Relaxed structures from a DFT study of interstitial Cl in Al7BN8 (Cm)

They can include metastable forms and reference structures, such as a clean host or a free molecule. Learned potentials proposed many of the starting structures, and made any amorphous part.

A periodic cell (Al42B6ClN48, charge -1), relaxed in r2SCAN:
97
Lattice="9.7657 0 0.0055 4.8829 -9.1373 0.0027 -0.0177 0 -10.5579" pbc="T T T"
Al 5.01 -6.109 -10.544
Al 9.771 -6.11 -10.548
N 12.884 -6.065 -10.512
Al 4.776 -3.055 -10.475
N 8.042 -3.061 -10.54
N 3.12 -0.05 -10.524
Al 4.997 -0.021 -10.532
Al 9.765 -0.04 -10.544
Al 2.528 -4.406 -9.842
N 5.598 -4.593 -9.715
Al 7.435 -4.572 -9.672
N 5.529 -1.531 -9.655
N 5.451 -7.66 -9.629
Al 7.344 -7.684 -9.642
N 10.354 -7.606 -9.614
Al 12.232 -7.605 -9.624
N 10.411 -4.595 -9.642
Al 2.571 -1.614 -9.59
Al 7.375 -1.584 -9.637
N 10.409 -1.531 -9.633
N 3.561 -3.186 -8.677
Al 5.052 -4.408 -7.979
Al 9.735 -7.737 -7.851
Al 4.799 -1.62 -7.927
Al 9.856 -1.531 -7.862
N 7.843 -7.658 -7.796
Al 4.903 -7.601 -7.844
Al 9.861 -4.613 -7.848
N 7.947 -4.472 -7.798
N 7.95 -1.722 -7.791
N 12.73 -7.696 -7.737
N 2.921 -1.073 -7.708
Cl 2.869 -5.117 -7.622
Al 2.528 -2.781 -7.099
N 5.623 -9.089 -6.984
B 7.272 -9.015 -6.974
Al 7.329 -6.06 -6.975
N 5.468 -6.025 -7.029
B 7.371 -3.054 -6.989
N 10.462 -3.069 -7.019
N 5.789 -3.028 -6.99
Al 7.311 -0.174 -6.955
N 5.475 -0.105 -7.001
N 10.473 -6.279 -6.932
B 12.036 -6.577 -6.768
N 7.823 -9.099 -5.358
N 3.122 -3.074 -5.353
N 7.883 -3.088 -5.377
N 12.684 -6.28 -5.305
Al 4.846 -6.131 -5.281
Al 5.007 -3.073 -5.279
Al 9.771 -3.082 -5.299
Al 4.834 -0.05 -5.278
Al 0.066 -0.019 -5.253
Al 9.797 -6.169 -5.204
N 7.939 -6.115 -5.23
N 7.957 -0.073 -5.222
Al 2.466 -4.595 -4.44
N 5.459 -4.622 -4.367
Al 7.341 -4.62 -4.353
N 10.354 -4.6 -4.391
Al 2.474 -1.558 -4.431
N 10.359 -1.573 -4.385
Al 12.204 -7.764 -4.266
N 10.328 -7.704 -4.314
N 5.449 -7.617 -4.341
Al 7.327 -7.603 -4.327
Al 7.352 -1.56 -4.339
N 5.476 -1.543 -4.349
Al 4.939 -7.657 -2.559
Al 4.93 -4.57 -2.579
Al 9.816 -4.609 -2.603
N 3.017 -4.503 -2.63
N 3.014 -1.641 -2.633
Al 4.932 -1.571 -2.572
Al 9.81 -1.535 -2.604
N 12.788 -7.794 -2.463
Al 9.802 -7.641 -2.543
N 7.893 -7.511 -2.495
N 7.9 -4.725 -2.518
N 7.9 -1.429 -2.506
B 2.428 -3.03 -1.868
N 10.54 -3.068 -1.815
N 5.692 -6.12 -1.744
B 7.335 -6.129 -1.714
N 10.422 -6.112 -1.719
Al 12.265 -6.104 -1.71
N 5.516 -3.071 -1.688
Al 7.356 -3.077 -1.678
Al 2.493 -0.054 -1.697
N 0.651 -0.04 -1.721
N 5.695 -0.026 -1.726
B 7.333 -0.029 -1.686
N 2.923 -3.008 -0.453
N 7.894 -6.139 -0.13
N 7.882 -0.017 -0.102
Al 9.93 -3.046 -0.012

A periodic cell (Al42B6ClN48, charge +1), relaxed in r2SCAN:
97
Lattice="9.7657 0 0.0055 4.8829 -9.1373 0.0027 -0.0177 0 -10.5579" pbc="T T T"
Al 7.241 -4.616 -10.026
Al 2.55 -4.535 -9.871
Al 7.326 -7.677 -9.668
N 5.434 -4.574 -9.739
N 10.455 -4.619 -9.718
Al 7.315 -1.558 -9.72
Al 2.422 -1.498 -9.699
N 5.447 -1.524 -9.719
N 5.447 -7.665 -9.634
N 10.331 -7.595 -9.624
Al 12.208 -7.587 -9.64
N 10.308 -1.537 -9.637
Cl 8.156 -4.722 -8.014
Al 4.806 -4.55 -7.978
N 2.93 -4.381 -8.05
Al 4.803 -1.41 -7.993
Al 9.768 -7.653 -7.867
Al 4.91 -7.635 -7.868
Al 10.73 -4.638 -7.889
N 7.816 -1.639 -7.862
N 2.945 -1.295 -7.858
N 7.855 -7.795 -7.809
Al 9.786 -1.599 -7.85
N 12.767 -7.546 -7.748
N 5.447 -2.955 -7.277
B 6.924 -2.605 -7.062
B 2.407 -0.019 -7.05
N 5.456 -6.056 -7.046
N 10.454 -3.068 -6.956
Al 2.573 -2.891 -6.982
Al 7.331 -0.053 -6.961
N 0.757 -0.022 -7.031
N 5.5 -0.018 -7.022
Al 7.25 -6.327 -6.883
N 10.664 -6.243 -6.947
B 12.131 -6.558 -6.755
N 7.099 -3.158 -5.798
N 12.75 -6.213 -5.404
N 2.974 -0.015 -5.439
Al 4.867 -6.134 -5.283
N 3.204 -3.07 -5.279
Al 5.165 -3.082 -5.328
Al 0.129 -0.051 -5.26
N 8.004 -0.055 -5.252
Al 4.862 -0.033 -5.293
N 7.997 -6.117 -5.247
Al 9.874 -6.115 -5.224
Al 9.919 -3.079 -5.193
N 8.132 -3.037 -4.771
N 10.368 -7.676 -4.365
N 5.498 -7.628 -4.386
Al 7.374 -7.643 -4.357
Al 2.568 -4.568 -4.387
Al 2.563 -1.572 -4.379
Al 12.242 -7.722 -4.316
N 5.434 -4.671 -4.338
Al 7.328 -4.657 -4.296
N 10.473 -4.62 -4.349
N 5.486 -1.496 -4.348
N 10.468 -1.54 -4.335
Al 7.362 -1.451 -4.231
Al 4.957 -7.652 -2.599
Al 9.828 -7.634 -2.592
Al 4.938 -4.59 -2.578
Al 9.847 -4.619 -2.596
Al 4.944 -1.547 -2.592
Al 9.853 -1.514 -2.584
N 12.809 -7.76 -2.519
N 7.919 -7.539 -2.548
N 7.916 -4.787 -2.483
N 3.038 -4.465 -2.527
N 3.042 -1.66 -2.544
N 7.931 -1.334 -2.443
B 7.352 -6.159 -1.758
N 5.703 -6.134 -1.756
N 5.565 -3.066 -1.763
N 10.568 -3.063 -1.764
B 2.457 -3.032 -1.775
Al 7.403 -3.046 -1.786
N 5.701 -0.006 -1.75
N 10.423 -6.13 -1.729
Al 12.255 -6.122 -1.734
N 0.656 -0.011 -1.71
Al 2.49 -0.028 -1.727
B 7.342 -0.01 -1.692
N 7.865 -6.184 -0.197
N 2.986 -2.989 -0.244
N 12.725 -9.126 -0.098
Al 4.867 -3.017 -0.071
Al 9.861 -9.118 -0.025
Al 4.975 -6.16 -0.03
Al 9.77 -6.108 -0.017
N 12.893 -6.132 -0.005
N 8 -3.064 -0.029
Al 9.883 -3.081 -0.002
N 3.107 -0.009 0.001
Al 9.734 -0.025 -0.003

A periodic cell (Al42B6ClN48, charge +3), relaxed in r2SCAN:
97
Lattice="9.7657 0 0.0055 4.8829 -9.1373 0.0027 -0.0177 0 -10.5579" pbc="T T T"
Al 7.242 -4.624 -10.057
Al 2.569 -4.531 -9.872
Al 7.314 -1.544 -9.751
Al 7.328 -7.686 -9.669
N 5.444 -4.559 -9.715
N 10.476 -4.621 -9.731
N 5.447 -1.551 -9.676
Al 2.438 -1.503 -9.705
N 5.451 -7.66 -9.637
N 10.334 -7.598 -9.621
Al 12.209 -7.573 -9.649
N 10.325 -1.53 -9.649
Cl 8.184 -4.824 -8.102
Al 4.847 -4.551 -7.953
N 2.965 -4.356 -8.04
Al 9.763 -7.656 -7.874
Al 4.916 -7.624 -7.877
Al 10.713 -4.654 -7.911
N 7.837 -1.574 -7.899
Al 9.812 -1.562 -7.881
Al 4.832 -1.424 -7.949
N 7.854 -7.822 -7.8
N 12.773 -7.514 -7.751
N 2.965 -1.316 -7.841
N 5.616 -2.954 -7.082
B 7.044 -2.536 -7.116
Al 12.205 -9.127 -6.97
N 5.466 -6.054 -7.037
N 10.412 -3.07 -6.986
Al 2.529 -2.891 -7.003
N 0.76 -0.018 -7.033
B 2.41 -0.024 -7.048
N 5.497 -0.011 -7.008
Al 7.252 -6.354 -6.883
N 10.664 -6.24 -6.945
B 12.134 -6.534 -6.759
N 7.696 -3.278 -6.054
N 12.742 -6.185 -5.397
N 2.947 -0.04 -5.425
Al 4.867 -6.123 -5.288
N 3.098 -3.074 -5.272
Al 0.101 -0.027 -5.276
Al 4.84 -0.024 -5.291
N 7.982 -0.034 -5.261
N 7.989 -6.149 -5.24
Al 9.859 -6.147 -5.234
Al 4.96 -3.06 -5.235
Al 9.98 -3.106 -5.225
N 7.892 -3.011 -4.804
N 10.363 -7.687 -4.357
N 5.481 -7.618 -4.384
Al 2.503 -4.595 -4.375
N 5.491 -4.617 -4.381
N 10.393 -4.625 -4.352
Al 2.489 -1.56 -4.365
N 10.36 -1.562 -4.353
N 5.476 -1.517 -4.366
Al 7.357 -7.673 -4.348
Al 12.237 -7.688 -4.314
Al 7.344 -4.79 -4.194
Al 7.31 -1.323 -4.165
Al 4.944 -7.652 -2.592
Al 9.822 -7.637 -2.58
Al 4.933 -4.585 -2.585
Al 9.85 -4.617 -2.562
N 3.033 -4.479 -2.558
N 3.016 -1.657 -2.562
Al 4.918 -1.547 -2.578
Al 9.836 -1.518 -2.559
N 12.798 -7.771 -2.52
N 7.911 -7.535 -2.55
N 7.929 -4.764 -2.45
N 7.925 -1.35 -2.434
N 5.702 -6.123 -1.768
N 5.555 -3.065 -1.764
N 10.573 -3.061 -1.767
B 2.446 -3.024 -1.773
Al 7.39 -3.038 -1.756
B 12.216 -9.135 -1.676
B 7.349 -6.183 -1.74
N 10.427 -6.134 -1.731
Al 12.258 -6.129 -1.729
N 0.652 -0.01 -1.719
Al 2.484 -0.021 -1.717
N 5.692 -0.02 -1.744
N 2.991 -2.989 -0.258
N 7.861 -6.198 -0.213
N 12.722 -9.118 -0.109
Al 4.862 -3.023 -0.067
Al 9.863 -9.13 -0.005
Al 4.981 -6.152 -0.026
Al 9.773 -6.114 -0.019
N 12.905 -6.125 -0.008
N 8.007 -3.059 -0.019
Al 9.895 -3.08 0.002
N 3.115 -0.016 0.002
Al 9.739 -0.017 -0.007

A periodic cell (Al42B6ClN48, charge +3, atomic moments summing to 1.4 μB), relaxed in r2SCAN:
97
Lattice="9.7657 0 0.0055 4.8829 -9.1373 0.0027 -0.0177 0 -10.5579" pbc="T T T"
Al 7.237 -4.621 -10.046
Al 2.557 -4.532 -9.87
Al 7.306 -1.544 -9.759
Al 7.324 -7.687 -9.668
N 5.439 -4.559 -9.715
N 10.461 -4.622 -9.717
Al 2.433 -1.501 -9.704
N 5.443 -1.547 -9.69
N 5.448 -7.66 -9.638
N 10.334 -7.6 -9.625
Al 12.207 -7.577 -9.649
N 10.319 -1.531 -9.645
Cl 8.151 -4.774 -8.049
Al 4.826 -4.556 -7.959
N 2.954 -4.358 -8.04
Al 4.823 -1.419 -7.963
Al 9.766 -7.656 -7.876
Al 4.908 -7.628 -7.879
Al 10.722 -4.644 -7.897
N 7.813 -1.595 -7.898
Al 9.807 -1.572 -7.874
N 7.856 -7.815 -7.806
N 2.961 -1.31 -7.846
N 12.766 -7.525 -7.75
B 6.998 -2.587 -7.164
N 5.58 -2.951 -7.113
B 2.411 -0.024 -7.053
N 5.457 -6.056 -7.04
N 10.423 -3.064 -6.969
Al 2.528 -2.885 -6.999
N 0.757 -0.017 -7.034
N 5.495 -0.013 -7.013
Al 7.319 -0.005 -6.971
Al 7.241 -6.368 -6.878
N 10.657 -6.239 -6.945
B 12.125 -6.542 -6.759
N 7.755 -3.198 -6.052
N 12.738 -6.193 -5.399
N 2.959 -0.032 -5.43
Al 4.858 -6.127 -5.292
N 3.109 -3.069 -5.274
Al 4.963 -3.06 -5.254
N 7.987 -0.054 -5.258
Al 0.112 -0.029 -5.272
Al 4.847 -0.023 -5.295
N 7.981 -6.135 -5.239
Al 9.86 -6.137 -5.229
Al 9.967 -3.078 -5.199
N 8.001 -3.068 -4.786
N 10.362 -7.685 -4.358
N 5.485 -7.613 -4.385
Al 2.507 -4.589 -4.38
N 5.478 -4.616 -4.39
Al 2.503 -1.553 -4.366
N 5.493 -1.525 -4.376
Al 7.362 -7.672 -4.348
Al 12.237 -7.698 -4.315
N 10.406 -4.62 -4.349
N 10.4 -1.539 -4.341
Al 7.311 -4.798 -4.174
Al 7.321 -1.35 -4.164
Al 4.948 -7.652 -2.593
Al 9.824 -7.635 -2.58
Al 4.926 -4.583 -2.587
Al 9.857 -4.616 -2.565
N 3.033 -4.479 -2.558
N 3.028 -1.656 -2.559
Al 4.926 -1.55 -2.585
Al 9.852 -1.515 -2.563
N 12.8 -7.774 -2.521
N 7.912 -7.53 -2.547
N 7.933 -4.764 -2.448
N 7.935 -1.361 -2.438
N 5.703 -6.12 -1.769
N 5.557 -3.067 -1.767
N 10.576 -3.06 -1.763
B 2.448 -3.024 -1.772
Al 7.392 -3.044 -1.754
N 5.697 -0.021 -1.752
B 12.217 -9.132 -1.682
B 7.349 -6.182 -1.734
N 10.428 -6.134 -1.729
Al 12.259 -6.129 -1.73
N 0.654 -0.007 -1.714
Al 2.487 -0.022 -1.718
N 2.985 -2.991 -0.255
N 7.861 -6.194 -0.2
N 12.722 -9.12 -0.114
Al 4.858 -3.023 -0.071
Al 9.861 -9.128 -0.012
Al 4.978 -6.151 -0.026
Al 9.773 -6.114 -0.017
N 12.9 -6.125 -0.006
N 8.003 -3.062 -0.017
Al 9.89 -3.081 0.004
N 3.114 -0.014 0.001
Al 9.738 -0.018 -0.006

A periodic cell (Al42B6ClN48, charge +5), relaxed in r2SCAN:
97
Lattice="9.7657 0 0.0055 4.8829 -9.1373 0.0027 -0.0177 0 -10.5579" pbc="T T T"
Al 10.417 -6.088 -10.492
N 12.65 -6.123 -10.512
N 7.958 -3.096 -10.519
Al 9.844 -3.097 -10.514
N 7.969 -6.02 -10.182
Cl 5.661 -7.615 -9.691
Al 12.26 -7.751 -9.632
N 10.222 -7.662 -9.567
N 10.365 -4.579 -9.551
N 5.37 -4.549 -9.612
N 5.496 -1.587 -9.614
Al 7.356 -1.561 -9.615
Al 2.436 -1.502 -9.64
N 10.313 -1.517 -9.635
Al 2.475 -4.521 -9.53
Al 8.232 -7.915 -9.36
Al 7.171 -4.21 -9.333
N 12.847 -7.882 -7.965
Al 4.87 -4.611 -7.776
Al 9.772 -4.527 -7.796
N 7.888 -1.78 -7.792
Al 4.932 -1.533 -7.838
Al 9.799 -1.544 -7.835
N 3.02 -1.376 -7.811
N 2.976 -4.669 -7.701
N 7.879 -4.477 -7.691
N 8.041 -7.764 -7.603
Al 4.811 -7.693 -7.571
Al 10.045 -7.613 -7.636
N 5.49 -6.133 -6.982
N 5.667 -3.082 -7.018
N 10.395 -3.034 -6.972
Al 7.379 -0.167 -6.97
N 0.844 -0.037 -6.986
Al 7.341 -6.132 -6.942
N 10.602 -5.997 -6.923
Al 2.453 -2.961 -6.932
B 7.307 -3.05 -6.933
B 2.464 -0.052 -6.917
N 5.558 -0.075 -6.936
B 12.081 -5.708 -6.742
N 12.7 -6.037 -5.381
N 7.827 -3.033 -5.399
N 2.957 -0.051 -5.373
Al 4.966 -3.034 -5.266
Al 9.724 -3.046 -5.263
N 8.006 -0.025 -5.255
Al 4.842 -6.078 -5.248
N 7.957 -6.095 -5.229
Al 9.811 -6.078 -5.186
N 3.101 -3.04 -5.232
Al 0.103 -0.053 -5.229
Al 4.85 -0.041 -5.246
Al 7.313 -7.627 -4.452
Al 12.208 -7.666 -4.422
N 5.444 -7.602 -4.385
N 10.335 -7.643 -4.374
N 5.453 -4.581 -4.379
Al 7.311 -4.57 -4.449
Al 7.338 -1.5 -4.357
Al 2.433 -4.49 -4.33
N 10.328 -4.539 -4.323
Al 2.457 -1.575 -4.335
N 10.358 -1.579 -4.343
N 5.467 -1.523 -4.341
Al 4.88 -4.492 -2.653
N 12.748 -7.771 -2.555
Al 4.873 -7.69 -2.643
Al 9.794 -7.633 -2.616
N 7.84 -7.509 -2.602
N 7.841 -4.704 -2.591
Al 9.79 -4.581 -2.573
Al 4.896 -1.564 -2.599
Al 9.808 -1.568 -2.609
N 2.99 -4.454 -2.494
N 2.985 -1.685 -2.492
N 7.891 -1.426 -2.519
B 7.191 -6.102 -2.151
N 5.602 -6.09 -1.83
Al 12.21 -6.127 -1.821
N 0.625 -0.026 -1.759
N 5.676 -0.02 -1.803
B 7.289 -0.049 -1.812
N 10.35 -6.121 -1.716
B 2.401 -3.053 -1.7
N 5.489 -3.06 -1.699
N 10.536 -3.074 -1.702
Al 7.318 -3.044 -1.7
Al 2.459 -0.035 -1.714
N 7.721 -6.092 -0.736
Al 4.767 -5.855 -0.161
Al 9.61 -0.267 -0.169
N 7.779 -0.053 -0.197
N 2.939 -3.058 -0.089
Al 5.104 -0.129 -0.071
Al 4.817 -3.005 -0.004
N 3.201 -0.053 -0.018

A periodic cell (Al42B6ClN48, atomic moments summing to 0.7 μB), relaxed in r2SCAN:
97
Lattice="9.7657 0 0.0055 4.8829 -9.1373 0.0027 -0.0177 0 -10.5579" pbc="T T T"
Al 5.003 -6.114 -10.55
N 12.877 -6.067 -10.517
Al 4.813 -3.075 -10.534
N 8.019 -3.058 -10.543
N 3.108 -0.021 -10.539
Al 4.983 -0.023 -10.531
Al 9.74 -0.032 -10.549
Al 2.492 -4.427 -9.873
N 5.586 -4.59 -9.716
Al 7.433 -4.577 -9.683
N 5.444 -7.659 -9.63
Al 7.339 -7.665 -9.648
N 10.352 -7.611 -9.614
Al 12.228 -7.602 -9.624
N 10.394 -4.593 -9.643
N 5.475 -1.563 -9.64
Al 7.35 -1.59 -9.634
Al 2.508 -1.544 -9.639
N 10.382 -1.525 -9.637
N 3.508 -3.276 -8.599
Al 5.146 -4.447 -7.955
Al 9.746 -7.725 -7.854
Al 4.847 -1.588 -7.879
Al 9.831 -1.534 -7.867
N 7.852 -7.677 -7.802
Al 4.911 -7.613 -7.845
Al 9.854 -4.609 -7.847
N 7.935 -4.475 -7.801
N 7.933 -1.718 -7.793
N 12.732 -7.67 -7.724
Cl 2.912 -5.076 -7.65
N 2.953 -1.115 -7.748
Al 2.497 -2.768 -7.054
N 5.639 -9.109 -6.997
B 7.288 -9.032 -6.999
Al 7.348 -6.078 -6.973
N 5.489 -6.049 -7.022
B 7.37 -3.05 -6.976
N 10.447 -3.065 -7.017
N 5.784 -3.024 -6.982
N 5.49 -0.081 -6.99
N 10.504 -6.267 -6.933
Al 7.324 -0.164 -6.947
B 12.042 -6.591 -6.752
N 7.828 -9.115 -5.383
N 7.88 -3.087 -5.379
N 12.687 -6.274 -5.323
Al 4.852 -6.139 -5.282
N 3.121 -3.07 -5.338
Al 5.006 -3.076 -5.268
Al 9.767 -3.082 -5.29
Al 0.078 -0.025 -5.256
Al 4.84 -0.043 -5.27
Al 9.812 -6.163 -5.199
N 7.955 -6.119 -5.235
N 7.969 -0.072 -5.223
Al 2.467 -4.59 -4.427
N 5.459 -4.63 -4.372
Al 7.345 -4.625 -4.357
N 10.359 -4.594 -4.385
Al 2.474 -1.557 -4.414
N 10.362 -1.576 -4.38
N 5.476 -1.541 -4.352
Al 12.211 -7.766 -4.267
N 10.336 -7.701 -4.312
N 5.458 -7.622 -4.348
Al 7.335 -7.608 -4.34
Al 7.353 -1.557 -4.34
Al 4.939 -7.656 -2.566
Al 4.932 -4.579 -2.588
Al 9.823 -4.605 -2.597
N 3.02 -4.49 -2.609
N 3.016 -1.638 -2.614
Al 4.934 -1.564 -2.577
Al 9.811 -1.53 -2.599
N 12.788 -7.793 -2.466
Al 9.805 -7.637 -2.543
N 7.895 -7.507 -2.507
N 7.904 -4.724 -2.524
N 7.9 -1.427 -2.507
N 10.551 -3.062 -1.795
B 2.434 -3.01 -1.846
N 5.692 -6.12 -1.748
B 7.334 -6.125 -1.724
N 10.422 -6.111 -1.716
Al 12.264 -6.111 -1.717
N 5.524 -3.073 -1.715
Al 7.362 -3.077 -1.694
N 0.645 -0.033 -1.718
Al 2.485 -0.035 -1.71
N 5.69 -0.029 -1.721
B 7.324 -0.034 -1.689
N 2.945 -2.99 -0.406
N 7.889 -6.134 -0.137
N 7.854 -0.024 -0.095
Al 9.781 -6.117 0.006
Al 9.899 -3.044 -0.01

A periodic cell (Al42B6ClN48, charge +2, atomic moments summing to 0.7 μB), relaxed in r2SCAN:
97
Lattice="9.7657 0 0.0055 4.8829 -9.1373 0.0027 -0.0177 0 -10.5579" pbc="T T T"
N 3.093 -0.015 -10.554
Al 7.238 -4.624 -10.058
Al 2.563 -4.53 -9.866
Al 7.325 -7.683 -9.669
N 5.439 -4.56 -9.72
N 10.471 -4.619 -9.726
Al 7.311 -1.554 -9.734
Al 2.432 -1.503 -9.697
N 5.443 -1.547 -9.688
N 5.447 -7.66 -9.638
N 10.33 -7.597 -9.625
Al 12.206 -7.577 -9.645
N 10.317 -1.534 -9.64
Cl 8.179 -4.815 -8.106
Al 4.836 -4.538 -7.952
N 2.953 -4.354 -8.04
Al 4.828 -1.43 -7.955
Al 9.762 -7.654 -7.873
Al 4.914 -7.626 -7.874
Al 10.712 -4.641 -7.897
N 7.819 -1.603 -7.882
Al 9.793 -1.582 -7.862
N 7.851 -7.813 -7.804
N 12.77 -7.526 -7.751
N 2.961 -1.309 -7.845
N 5.562 -2.951 -7.116
B 7.015 -2.586 -7.063
N 5.463 -6.052 -7.044
N 10.422 -3.068 -6.96
Al 2.525 -2.884 -6.987
N 0.756 -0.018 -7.034
B 2.409 -0.022 -7.049
N 5.496 -0.01 -7.016
Al 7.325 -0.016 -6.97
Al 7.254 -6.34 -6.881
N 10.664 -6.241 -6.947
B 12.132 -6.543 -6.759
N 7.678 -3.309 -6.027
N 12.744 -6.19 -5.401
N 2.957 -0.03 -5.43
Al 4.867 -6.12 -5.292
N 3.124 -3.069 -5.271
Al 4.984 -3.059 -5.264
Al 0.111 -0.034 -5.27
Al 4.846 -0.024 -5.295
N 7.988 -0.042 -5.257
N 7.991 -6.145 -5.238
Al 9.862 -6.136 -5.231
Al 9.867 -3.089 -5.198
N 8 -3.012 -4.707
N 10.368 -7.684 -4.36
N 5.484 -7.614 -4.385
Al 2.504 -4.58 -4.386
N 5.489 -4.618 -4.393
N 10.412 -4.621 -4.358
Al 2.498 -1.561 -4.373
N 5.487 -1.514 -4.375
Al 7.361 -7.662 -4.35
Al 12.241 -7.698 -4.315
N 10.402 -1.546 -4.348
Al 7.356 -4.724 -4.238
Al 7.332 -1.372 -4.18
Al 4.947 -7.652 -2.594
Al 9.824 -7.635 -2.584
Al 4.941 -4.585 -2.601
Al 9.845 -4.618 -2.58
N 3.039 -4.476 -2.558
N 3.026 -1.657 -2.559
Al 4.928 -1.547 -2.592
Al 9.842 -1.513 -2.573
N 12.801 -7.766 -2.517
N 7.913 -7.539 -2.55
N 7.921 -4.782 -2.46
N 7.926 -1.335 -2.429
N 5.699 -6.123 -1.769
N 5.558 -3.065 -1.771
N 10.571 -3.061 -1.769
B 2.45 -3.023 -1.777
Al 7.396 -3.041 -1.774
B 7.353 -6.173 -1.75
N 10.427 -6.131 -1.733
Al 12.259 -6.123 -1.733
N 0.653 -0.009 -1.713
Al 2.487 -0.024 -1.719
N 5.693 -0.017 -1.747
B 7.338 -0.004 -1.679
N 2.988 -2.99 -0.256
N 7.861 -6.197 -0.213
N 12.72 -9.121 -0.099
Al 4.862 -3.021 -0.075
Al 9.861 -9.13 -0.01
Al 4.978 -6.151 -0.028
Al 9.772 -6.11 -0.02
N 12.899 -6.125 -0.007
N 8.003 -3.062 -0.028
Al 9.89 -3.08 -0.001
Al 9.735 -0.022 -0.003

A periodic cell (Al42B6ClN48, charge +4, atomic moments summing to 0.7 μB), relaxed in r2SCAN:
97
Lattice="9.7657 0 0.0055 4.8829 -9.1373 0.0027 -0.0177 0 -10.5579" pbc="T T T"
Al 7.24 -4.622 -10.048
Al 2.562 -4.534 -9.881
Al 7.308 -1.54 -9.773
Al 7.324 -7.687 -9.668
N 5.444 -4.558 -9.711
N 10.466 -4.622 -9.72
N 5.446 -1.552 -9.677
Al 2.435 -1.5 -9.714
N 10.322 -1.527 -9.655
N 5.446 -7.659 -9.639
N 10.333 -7.6 -9.627
Al 12.205 -7.571 -9.647
Cl 8.162 -4.775 -8.04
Al 4.835 -4.57 -7.962
N 2.963 -4.362 -8.045
Al 4.828 -1.41 -7.958
Al 9.768 -7.658 -7.88
Al 4.914 -7.626 -7.878
Al 10.725 -4.669 -7.91
N 7.831 -1.585 -7.899
Al 9.829 -1.561 -7.889
N 7.859 -7.829 -7.804
N 2.967 -1.314 -7.846
N 12.771 -7.521 -7.743
B 7.022 -2.548 -7.197
N 5.633 -2.955 -7.085
B 2.41 -0.029 -7.055
Al 12.201 -9.129 -6.965
N 5.457 -6.057 -7.036
N 10.423 -3.074 -7.005
Al 2.543 -2.893 -7.021
N 0.757 -0.021 -7.034
N 5.497 -0.013 -7.007
Al 7.234 -6.388 -6.881
N 10.663 -6.243 -6.943
B 12.128 -6.542 -6.762
N 7.771 -3.176 -6.04
N 12.735 -6.194 -5.401
N 2.949 -0.04 -5.425
Al 4.856 -6.133 -5.296
N 3.075 -3.078 -5.274
Al 0.103 -0.022 -5.276
Al 4.838 -0.02 -5.295
N 7.981 -0.045 -5.255
N 7.98 -6.143 -5.246
Al 9.856 -6.148 -5.234
Al 4.938 -3.059 -5.237
Al 10.139 -3.093 -5.233
N 7.895 -3.026 -4.847
N 10.361 -7.689 -4.358
N 5.482 -7.614 -4.384
Al 2.512 -4.614 -4.366
N 5.474 -4.612 -4.386
N 10.393 -4.625 -4.352
Al 2.502 -1.548 -4.359
N 5.476 -1.526 -4.366
Al 7.357 -7.681 -4.349
Al 12.235 -7.685 -4.31
N 10.368 -1.551 -4.349
Al 7.285 -4.881 -4.139
Al 7.282 -1.273 -4.121
Al 4.943 -7.654 -2.594
Al 9.821 -7.634 -2.579
Al 4.922 -4.584 -2.572
Al 9.859 -4.611 -2.559
N 3.034 -4.484 -2.558
N 3.02 -1.654 -2.561
Al 4.915 -1.547 -2.566
Al 9.844 -1.519 -2.554
N 12.796 -7.775 -2.517
N 7.908 -7.527 -2.548
N 7.939 -4.743 -2.453
N 7.933 -1.363 -2.429
N 5.703 -6.123 -1.77
N 5.552 -3.064 -1.763
N 10.578 -3.058 -1.765
B 2.444 -3.021 -1.769
B 12.214 -9.124 -1.671
B 7.34 -6.197 -1.728
N 10.423 -6.133 -1.73
Al 12.253 -6.131 -1.727
Al 7.385 -3.039 -1.745
N 0.651 -0.008 -1.721
Al 2.482 -0.018 -1.717
N 5.694 -0.018 -1.745
N 2.988 -2.99 -0.259
N 7.859 -6.192 -0.209
N 12.721 -9.113 -0.114
Al 4.861 -3.027 -0.065
Al 9.86 -9.129 -0.006
Al 4.981 -6.148 -0.025
Al 9.774 -6.114 -0.017
N 12.905 -6.127 -0.009
N 8.009 -3.062 -0.013
Al 9.897 -3.082 0.002
N 3.114 -0.012 -0.001
Al 9.739 -0.013 -0.012
